Relaxed structures from a DFT study of Mo(OH) adsorbed on Si-terminated Mo5Si3(110)

They can include metastable forms and reference structures, such as a clean host or a free molecule. Learned potentials proposed many of the starting structures, and made any amorphous part.

A slab (HMo31OSi24), relaxed in rev-vdW-DF2 with the first 21 atoms held:
57
Lattice="10.0396 0 0 -0.743 10.012 0 0 0 22.5" pbc="T T F"
Si 9.141 0.834 6
Si 7.344 2.503 6
Si 5.547 4.172 6
Si 3.75 5.84 6
Si 1.953 7.509 6
Si 0.156 9.178 6
Mo 6.842 0.161 7.01
Mo 1.4 1.508 7.01
Mo 3.248 3.498 7.01
Mo 7.846 4.845 7.01
Mo -0.346 6.835 7.01
Mo 4.251 8.183 7.01
Si 4.121 0.834 7.129
Si 0.527 4.172 7.129
Si 6.973 7.509 7.129
Mo 8.93 2.409 8.058
Mo 5.758 2.597 8.058
Mo 5.335 5.746 8.058
Mo 2.164 5.935 8.058
Mo 1.741 9.083 8.058
Mo 8.61 9.272 8.058
Mo 4.998 0.014 9.433
Si 0.769 0.827 9.375
Si 7.456 0.822 9.375
Mo 3.232 1.643 9.436
Mo 1.41 3.345 9.437
Si 3.867 4.171 9.387
Si 7.213 4.165 9.375
Mo -0.363 4.991 9.437
Mo 7.844 6.682 9.436
Si 0.279 7.502 9.387
Si 3.629 7.512 9.372
Mo 6.089 8.323 9.433
Mo 8.911 2.389 10.719
Mo 5.72 2.584 10.72
Mo 5.361 5.75 10.746
Mo 2.159 5.929 10.686
Mo 1.743 9.109 10.746
Mo 8.599 9.233 10.72
Mo 6.843 0.161 11.74
Mo 1.417 1.494 11.735
Mo 7.831 4.862 11.735
Mo 4.27 8.202 11.722
Mo 3.211 3.476 11.76
Si 0.472 4.111 11.784
Mo -0.365 6.797 11.761
Si 4.122 0.832 11.855
Si 6.97 7.509 11.855
Si 9.136 0.824 12.759
Si 7.334 2.497 12.759
Si 5.53 4.137 12.772
Si 3.788 5.888 12.819
Si 1.998 7.552 12.818
Si 0.122 9.159 12.772
Mo 1.54 5.265 13.582
O 1.119 4.817 15.356
H 0.5 4.163 15.722

A slab (HMo31OSi24), relaxed in rev-vdW-DF2 with the first 21 atoms held:
57
Lattice="10.0396 0 0 -0.743 10.012 0 0 0 22.5" pbc="T T F"
Si 9.141 0.834 6
Si 7.344 2.503 6
Si 5.547 4.172 6
Si 3.75 5.84 6
Si 1.953 7.509 6
Si 0.156 9.178 6
Mo 6.842 0.161 7.01
Mo 1.4 1.508 7.01
Mo 3.248 3.498 7.01
Mo 7.846 4.845 7.01
Mo -0.346 6.835 7.01
Mo 4.251 8.183 7.01
Si 4.121 0.834 7.129
Si 0.527 4.172 7.129
Si 6.973 7.509 7.129
Mo 8.93 2.409 8.058
Mo 5.758 2.597 8.058
Mo 5.335 5.746 8.058
Mo 2.164 5.935 8.058
Mo 1.741 9.083 8.058
Mo 8.61 9.272 8.058
Mo 5.01 0.026 9.436
Si 0.786 0.847 9.375
Si 7.474 0.842 9.375
Mo 3.245 1.655 9.433
Mo 1.41 3.358 9.433
Si 3.871 4.169 9.372
Si 7.22 4.178 9.387
Mo -0.345 4.998 9.436
Mo 7.862 6.69 9.437
Si 0.287 7.516 9.375
Si 3.633 7.51 9.387
Mo 6.09 8.336 9.437
Mo 8.94 2.448 10.72
Mo 5.757 2.571 10.746
Mo 5.341 5.753 10.686
Mo 2.138 5.931 10.746
Mo 1.78 9.097 10.72
Mo 8.628 9.292 10.718
Mo 6.825 0.174 11.735
Mo 1.4 1.507 11.739
Mo 3.23 3.478 11.722
Mo -0.331 6.819 11.735
Mo 7.865 4.883 11.76
Si 7.029 7.569 11.784
Mo 4.288 8.204 11.761
Si 4.121 0.836 11.855
Si 0.529 4.172 11.855
Si 9.146 0.845 12.759
Si 7.377 2.522 12.772
Si 5.502 4.13 12.818
Si 3.71 5.791 12.818
Si 1.969 7.544 12.772
Si 0.165 9.183 12.759
Mo 5.958 6.418 13.581
O 6.376 6.872 15.354
H 6.992 7.529 15.72

A slab (HMo31OSi24), relaxed in rev-vdW-DF2 with the first 21 atoms held:
57
Lattice="10.0396 0 0 -0.743 10.012 0 0 0 22.5" pbc="T T F"
Si 9.141 0.834 6
Si 7.344 2.503 6
Si 5.547 4.172 6
Si 3.75 5.84 6
Si 1.953 7.509 6
Si 0.156 9.178 6
Mo 6.842 0.161 7.01
Mo 1.4 1.508 7.01
Mo 3.248 3.498 7.01
Mo 7.846 4.845 7.01
Mo -0.346 6.835 7.01
Mo 4.251 8.183 7.01
Si 4.121 0.834 7.129
Si 0.527 4.172 7.129
Si 6.973 7.509 7.129
Mo 8.93 2.409 8.058
Mo 5.758 2.597 8.058
Mo 5.335 5.746 8.058
Mo 2.164 5.935 8.058
Mo 1.741 9.083 8.058
Mo 8.61 9.272 8.058
Mo 4.992 0.006 9.435
Si 0.78 0.84 9.367
Si 7.468 0.825 9.392
Mo 3.239 1.648 9.431
Mo 1.404 3.352 9.431
Si 3.865 4.162 9.374
Si 7.214 4.162 9.375
Mo -0.363 4.979 9.435
Mo 7.853 6.68 9.437
Si 0.27 7.508 9.392
Si 3.616 7.502 9.375
Mo 6.081 8.326 9.437
Mo 8.933 2.432 10.749
Mo 5.747 2.555 10.717
Mo 5.321 5.731 10.724
Mo 2.123 5.92 10.717
Mo 1.764 9.088 10.749
Mo 8.613 9.275 10.68
Mo 1.415 1.524 11.717
Mo 3.25 3.499 11.735
Mo 7.863 4.834 11.733
Mo 4.24 8.199 11.733
Mo 6.818 0.111 11.766
Mo -0.394 6.808 11.766
Si 6.924 7.456 11.793
Si 4.116 0.835 11.854
Si 0.529 4.166 11.854
Si 9.185 0.873 12.82
Si 7.306 2.482 12.767
Si 5.54 4.158 12.757
Si 3.737 5.832 12.757
Si 1.935 7.469 12.767
Si 0.191 9.224 12.82
Mo 8.004 8.619 13.6
O 7.619 8.202 15.396
H 7.971 8.582 16.218

A slab (HMo31OSi24), relaxed in rev-vdW-DF2 with the first 21 atoms held:
57
Lattice="10.0396 0 0 -0.743 10.012 0 0 0 22.5" pbc="T T F"
Si 9.141 0.834 6
Si 7.344 2.503 6
Si 5.547 4.172 6
Si 3.75 5.84 6
Si 1.953 7.509 6
Si 0.156 9.178 6
Mo 6.842 0.161 7.01
Mo 1.4 1.508 7.01
Mo 3.248 3.498 7.01
Mo 7.846 4.845 7.01
Mo -0.346 6.835 7.01
Mo 4.251 8.183 7.01
Si 4.121 0.834 7.129
Si 0.527 4.172 7.129
Si 6.973 7.509 7.129
Mo 8.93 2.409 8.058
Mo 5.758 2.597 8.058
Mo 5.335 5.746 8.058
Mo 2.164 5.935 8.058
Mo 1.741 9.083 8.058
Mo 8.61 9.272 8.058
Mo 4.998 0.015 9.431
Si 0.769 0.824 9.375
Si 7.459 0.825 9.374
Mo 3.231 1.642 9.435
Mo 1.408 3.343 9.438
Si 3.864 4.171 9.392
Si 7.21 4.165 9.375
Mo -0.365 4.989 9.437
Mo 7.844 6.681 9.435
Si 0.28 7.499 9.392
Si 3.631 7.514 9.368
Mo 6.09 8.323 9.431
Mo 8.916 2.394 10.724
Mo 5.717 2.583 10.717
Mo 5.359 5.751 10.749
Mo 2.167 5.938 10.68
Mo 1.745 9.107 10.749
Mo 8.598 9.23 10.717
Mo 6.843 0.162 11.735
Mo 1.417 1.498 11.733
Mo 7.834 4.862 11.733
Mo 4.266 8.199 11.717
Mo 3.201 3.47 11.766
Si 0.477 4.119 11.794
Mo -0.37 6.786 11.766
Si 4.123 0.829 11.854
Si 6.967 7.51 11.853
Si 9.134 0.821 12.757
Si 7.332 2.495 12.757
Si 5.529 4.132 12.767
Si 3.786 5.887 12.82
Si 1.996 7.546 12.82
Si 0.118 9.157 12.767
Mo 1.561 5.279 13.601
O 1.182 4.861 15.397
H 1.546 5.233 16.218

A slab (HMo31OSi24), relaxed in rev-vdW-DF2 with the first 21 atoms held:
57
Lattice="10.0396 0 0 -0.743 10.012 0 0 0 22.5" pbc="T T F"
Si 9.141 0.834 6
Si 7.344 2.503 6
Si 5.547 4.172 6
Si 3.75 5.84 6
Si 1.953 7.509 6
Si 0.156 9.178 6
Mo 6.842 0.161 7.01
Mo 1.4 1.508 7.01
Mo 3.248 3.498 7.01
Mo 7.846 4.845 7.01
Mo -0.346 6.835 7.01
Mo 4.251 8.183 7.01
Si 4.121 0.834 7.129
Si 0.527 4.172 7.129
Si 6.973 7.509 7.129
Mo 8.93 2.409 8.058
Mo 5.758 2.597 8.058
Mo 5.335 5.746 8.058
Mo 2.164 5.935 8.058
Mo 1.741 9.083 8.058
Mo 8.61 9.272 8.058
Mo 5.018 0.014 9.44
Si 0.79 0.84 9.375
Si 7.466 0.842 9.399
Mo 3.245 1.652 9.42
Mo 1.418 3.351 9.432
Si 3.879 4.169 9.372
Si 7.208 4.17 9.399
Mo -0.345 4.982 9.428
Mo 7.874 6.666 9.384
Si 0.286 7.509 9.372
Si 3.653 7.502 9.402
Mo 6.092 8.334 9.448
Mo 8.935 2.432 10.744
Mo 5.311 5.737 10.743
Mo 2.147 5.94 10.738
Mo 1.783 9.077 10.721
Mo 8.632 9.301 10.731
Mo 5.768 2.563 10.781
Mo 1.401 1.495 11.741
Mo 3.262 3.467 11.718
Mo -0.304 6.806 11.724
Si 7.171 7.456 11.668
Mo 6.819 0.137 11.841
Si 4.075 0.872 11.806
Mo 7.898 4.84 11.751
Si 0.552 4.155 11.853
Mo 4.285 8.241 11.865
Si 9.167 0.849 12.777
Si 7.364 2.509 12.809
Si 3.64 5.728 12.815
Si 1.954 7.529 12.8
Si 0.172 9.173 12.756
Si 5.554 4.185 12.876
Mo 5.806 6.623 13.397
O 5.379 8.855 13.621
H 4.826 9.287 14.299
